Relaxed structures: Fm-3m Au(111) on P42/nmc ZrO2(001)

5 cells of Au(111) on 3 of ZrO2(001), with [1-21] along [110]; the film is strained by +5.0% and +1.0% in the plane and −3.8% along its normal. The learned potential PET-MAD placed the film on the substrate, for up to three pairs of terminations. DFT then relaxed up to 6 Å on each side of the interface, with the rest of the substrate held and the rest of the film rigid, and the same atoms of each slab alone.

The interface (Au25O42Zr21), relaxed in r2SCAN+rVV10:
88
Lattice="3.5958 3.5958 0 -7.1917 3.5958 0 0 0 43.2" pbc="T T F"
O -5.412 3.603 7.039
O -1.817 3.603 7.039
O 1.779 3.604 7.039
Zr -1.815 1.804 7.986
Zr 1.781 1.804 7.986
Zr -1.815 5.4 7.986
O -3.612 1.808 8.924
O -0.016 1.808 8.924
O -3.612 5.404 8.924
O -5.41 3.605 9.656
O -1.814 3.605 9.656
O 1.781 3.605 9.656
Zr -3.615 3.597 10.626
Zr -0.019 3.597 10.626
Zr 3.577 3.597 10.626
O -0.006 1.799 11.631
O -3.602 5.395 11.631
O -0.006 5.395 11.631
O -5.395 3.596 12.236
O -1.799 3.596 12.236
O 1.796 3.596 12.236
Zr -1.798 1.798 13.245
Zr 1.798 1.798 13.245
Zr -1.798 5.394 13.245
O -3.596 1.798 14.287
O 0 1.798 14.287
O -3.596 5.394 14.287
O -5.394 3.596 14.805
O -1.798 3.596 14.805
O 1.798 3.596 14.805
Zr 0 0 15.846
Zr -3.596 3.596 15.846
Zr 0 3.596 15.846
O -3.596 1.798 16.887
O 0 1.798 16.887
O -3.596 5.394 16.887
O -5.394 3.596 17.406
O -1.798 3.596 17.406
O 1.798 3.596 17.406
Zr -1.798 1.798 18.447
Zr 1.798 1.798 18.447
Zr -1.798 5.394 18.447
O -3.596 1.801 19.464
O -0.001 1.8 19.463
O -3.597 5.396 19.459
O -5.399 3.604 20.055
O -1.807 3.598 20.056
O 1.79 3.6 20.063
Zr 0.003 0.023 21.06
Zr -3.597 3.608 21.064
Zr -0.006 3.601 21.064
O -0.05 1.81 22.041
O -3.61 5.414 22.032
O -0.08 5.398 22.042
O -5.462 3.636 22.763
O -1.879 3.586 22.761
O 1.719 3.607 22.779
Zr -1.906 1.803 23.73
Zr 1.69 1.821 23.735
Zr -1.898 5.409 23.657
O -0.105 1.816 24.613
O -3.722 1.865 24.617
O -3.663 5.371 24.609
Au 1.71 3.64 26.921
Au -4.073 2.179 26.976
Au -1.223 2.905 26.979
Au -6.15 4.383 26.975
Au -3.316 5.09 26.976
Au -0.641 1.282 29.244
Au -2.82 3.445 29.239
Au 0.079 4.15 29.244
Au -2.077 6.313 29.235
Au -4.958 5.622 29.253
Au -2.303 1.796 31.497
Au 0.573 2.515 31.497
Au -4.461 3.953 31.497
Au -1.584 4.673 31.497
Au -3.742 6.83 31.497
Au -3.97 2.285 33.772
Au -1.093 3.004 33.772
Au 1.783 3.723 33.772
Au -6.128 4.443 33.772
Au -3.251 5.162 33.772
Au -0.602 1.341 36.094
Au -2.759 3.498 36.094
Au 0.118 4.217 36.094
Au -4.916 5.656 36.094
Au -2.04 6.375 36.094

The strained slab of Fm-3m Au(111) alone (Au25), relaxed in r2SCAN+rVV10:
25
Lattice="3.5958 3.5958 0 -7.1917 3.5958 0 0 0 22.4" pbc="T T F"
Au -4.031 2.217 6.654
Au -1.156 2.938 6.653
Au 1.72 3.658 6.653
Au -6.193 4.377 6.654
Au -3.316 5.095 6.654
Au -0.65 1.295 8.943
Au -2.806 3.454 8.942
Au 0.07 4.172 8.943
Au -4.965 5.611 8.943
Au -2.086 6.331 8.942
Au -2.312 1.803 11.197
Au 0.565 2.523 11.197
Au -4.469 3.961 11.197
Au -1.592 4.68 11.197
Au -3.75 6.838 11.197
Au -3.978 2.293 13.473
Au -1.101 3.012 13.473
Au 1.775 3.731 13.473
Au -6.136 4.45 13.473
Au -3.259 5.169 13.473
Au -0.61 1.348 15.794
Au -2.767 3.506 15.794
Au 0.11 4.225 15.794
Au -4.925 5.663 15.794
Au -2.048 6.382 15.794
